Relaxed crystal structures

MgTi4GeN4 (P63/mmc), relaxed in r2SCAN:
{"group": "P6_3/mmc", "cell": {"a": 3.001, "c": 27.823}, "sites": [["Mg", "2a", 0, 0, 0], ["N", "4f", "1/3", "2/3", 0.0483], ["Ti", "4f", "2/3", "1/3", 0.0894], ["N", "4e", 0, 0, 0.1336], ["Ti", "4f", "1/3", "2/3", 0.1755], ["Ge", "2d", "2/3", "1/3", 0.25]]}

Ti4GeB4N (P63/mmc), relaxed in r2SCAN:
{"group": "P6_3/mmc", "cell": {"a": 3.008, "c": 26.143}, "sites": [["N", "2a", 0, 0, 0], ["Ti", "4f", "1/3", "2/3", 0.0474], ["B", "4e", 0, 0, 0.112], ["B", "4f", "2/3", "1/3", 0.1092], ["Ti", "4f", "1/3", "2/3", 0.1702], ["Ge", "2d", "2/3", "1/3", 0.25]]}

Ti4GeB4N (R3m), relaxed in r2SCAN:
{"group": "R3m", "cell": {"a": 3.023, "c": 38.761}, "sites": [["Ti", "3a", 0, 0, 0], ["Ti", "3a", 0, 0, 0.0819], ["Ti", "3a", 0, 0, 0.1659], ["Ti", "3a", 0, 0, 0.8932], ["B", "3a", 0, 0, 0.3735], ["B", "3a", 0, 0, 0.7066], ["B", "3a", 0, 0, 0.4563], ["B", "3a", 0, 0, 0.7905], ["N", "3a", 0, 0, 0.5314], ["Ge", "3a", 0, 0, 0.2798]]}

Ti4GeB2N2 (P-6m2), relaxed in r2SCAN:
{"group": "P-6m2", "cell": {"a": 3.019, "c": 12.112}, "sites": [["B", "1c", "1/3", "2/3", 0], ["B", "1e", "2/3", "1/3", 0], ["Ti", "2g", 0, 0, 0.1355], ["N", "2h", "1/3", "2/3", 0.2389], ["Ti", "2i", "2/3", "1/3", 0.3295], ["Ge", "1b", 0, 0, 0.5]]}

Ti4GeB4N (P-6m2), relaxed in r2SCAN:
{"group": "P-6m2", "cell": {"a": 3.009, "c": 26.144}, "sites": [["B", "1c", "1/3", "2/3", 0], ["B", "1e", "2/3", "1/3", 0], ["Ti", "2g", 0, 0, 0.0631], ["N", "2h", "1/3", "2/3", 0.1102], ["Ti", "2i", "2/3", "1/3", 0.1573], ["B", "2g", 0, 0, 0.2193], ["B", "2h", "1/3", "2/3", 0.2221], ["Ti", "2i", "2/3", "1/3", 0.2801], ["Ge", "2g", 0, 0, 0.36], ["Ti", "2i", "2/3", "1/3", 0.4401], ["B", "1b", 0, 0, 0.5], ["B", "1d", "1/3", "2/3", 0.5]]}

Ti4GeB4N (R-3m), relaxed in PBEsol:
{"group": "R-3m", "cell": {"a": 3.001, "c": 77.433}, "sites": [["Ti", "3a", 0, 0, 0], ["Ti", "3b", 0, 0, 0.5], ["Ti", "6c", 0, 0, 0.3646], ["Ti", "6c", 0, 0, 0.4054], ["Ti", "6c", 0, 0, 0.4593], ["Ge", "6c", 0, 0, 0.0991], ["N", "6c", 0, 0, 0.3181], ["B", "6c", 0, 0, 0.0521], ["B", "6c", 0, 0, 0.2807], ["B", "6c", 0, 0, 0.1459], ["B", "6c", 0, 0, 0.1875]]}

Ti2Be3Ge (P63/mmc), relaxed in r2SCAN:
{"group": "P6_3/mmc", "cell": {"a": 4.636, "c": 7.665}, "sites": [["Ti", "4f", "1/3", "2/3", 0.0667], ["Ge", "2a", 0, 0, 0], ["Be", "6h", 0.8213, 0.6426, 0.25]]}
